Relaxed structures: Pnma Sb2S3(100) on I-4 ZnAl2Se4(100)

3 cells of Sb2S3(100) on 2 of ZnAl2Se4(100), with [001] along [001]; the film is strained by −3.3% and −3.7% in the plane and +3.8% along its normal. The learned potential PET-MAD placed the film on the substrate, for up to three pairs of terminations. DFT then relaxed up to 6 Å on each side of the interface, with the rest of the substrate held and the rest of the film rigid, and the same atoms of each slab alone.

The strained slab of Pnma Sb2S3(100) alone (72 S and 48 Sb atoms), relaxed in r2SCAN+rVV10:
120
Lattice="0 10.8518 0 -11.0858 0 0 0 0 35.84" pbc="T T F"
S -10.607 9.466 6.491
S -6.911 9.466 6.49
S -3.216 9.466 6.492
Sb -8.759 0.266 7.275
Sb -5.064 0.266 7.275
Sb -1.369 0.267 7.274
S -8.758 6.557 7.285
S -5.063 6.556 7.285
S -1.368 6.557 7.286
S -10.606 2.071 8.547
S -6.912 2.07 8.547
S -3.217 2.071 8.547
Sb -10.605 7.763 8.463
Sb -6.911 7.763 8.463
Sb -3.215 7.763 8.464
Sb -8.759 4.206 9.416
Sb -5.064 4.205 9.415
Sb -1.369 4.205 9.415
S -8.758 10.143 9.519
S -5.064 10.142 9.519
S -1.368 10.143 9.518
S -10.607 5.588 10.482
S -6.911 5.588 10.483
S -3.216 5.587 10.483
Sb -10.606 0.993 10.77
Sb -6.91 0.994 10.77
Sb -3.216 0.994 10.77
S -8.758 2.784 11.487
S -5.063 2.784 11.488
S -1.368 2.784 11.487
S -10.608 8.221 12.5
S -6.913 8.221 12.5
S -3.218 8.221 12.5
Sb -8.759 6.464 13.188
Sb -5.064 6.464 13.188
Sb -1.369 6.464 13.188
S -8.76 0.111 13.442
S -5.065 0.111 13.442
S -1.369 0.111 13.442
S -10.609 4.722 14.422
S -6.914 4.722 14.422
S -3.219 4.722 14.422
Sb -10.608 9.673 14.601
Sb -6.913 9.673 14.601
Sb -3.217 9.673 14.601
Sb -8.762 2.524 15.285
Sb -5.067 2.524 15.285
Sb -1.371 2.524 15.285
S -8.757 7.477 15.46
S -5.062 7.477 15.46
S -1.366 7.477 15.46
S -10.61 1.231 16.44
S -6.914 1.231 16.44
S -3.219 1.231 16.44
Sb -10.604 5.735 16.697
Sb -6.909 5.735 16.697
Sb -3.214 5.735 16.697
S -8.757 3.981 17.383
S -5.061 3.981 17.383
S -1.366 3.981 17.383
S -10.615 9.405 18.443
S -6.92 9.405 18.443
S -3.225 9.405 18.443
Sb -8.766 0.31 19.128
Sb -5.071 0.31 19.128
Sb -1.376 0.31 19.128
S -8.769 6.657 19.384
S -5.073 6.657 19.384
S -1.378 6.657 19.384
S -10.615 2.048 20.365
S -6.92 2.048 20.365
S -3.224 2.048 20.365
Sb -10.616 7.95 20.54
Sb -6.921 7.95 20.54
Sb -3.225 7.95 20.54
Sb -8.761 4.25 21.226
Sb -5.066 4.25 21.226
Sb -1.37 4.25 21.226
S -8.764 10.151 21.402
S -5.069 10.151 21.402
S -1.374 10.151 21.402
S -10.608 5.542 22.385
S -6.913 5.542 22.385
S -3.217 5.542 22.385
Sb -10.611 1.042 22.638
Sb -6.916 1.042 22.638
Sb -3.221 1.042 22.638
S -8.764 2.794 23.325
S -5.068 2.794 23.325
S -1.373 2.794 23.325
S -10.612 8.224 24.336
S -6.917 8.224 24.336
S -3.222 8.224 24.336
Sb -8.765 6.438 25.072
Sb -5.069 6.438 25.072
Sb -1.374 6.438 25.072
S -8.766 0.175 25.362
S -5.071 0.175 25.362
S -1.376 0.175 25.362
S -10.611 4.734 26.297
S -6.915 4.734 26.297
S -3.22 4.734 26.297
Sb -10.613 9.62 26.426
Sb -6.918 9.62 26.426
Sb -3.223 9.62 26.426
S -8.764 7.526 27.292
S -5.068 7.526 27.292
S -1.373 7.526 27.292
Sb -8.767 2.332 27.351
Sb -5.072 2.332 27.351
Sb -1.377 2.332 27.351
S -10.615 1.142 28.552
S -6.92 1.142 28.552
S -3.224 1.142 28.552
Sb -10.614 5.696 28.554
Sb -6.919 5.696 28.554
Sb -3.224 5.696 28.554
S -8.768 4.049 29.339
S -5.072 4.049 29.339
S -1.377 4.049 29.339
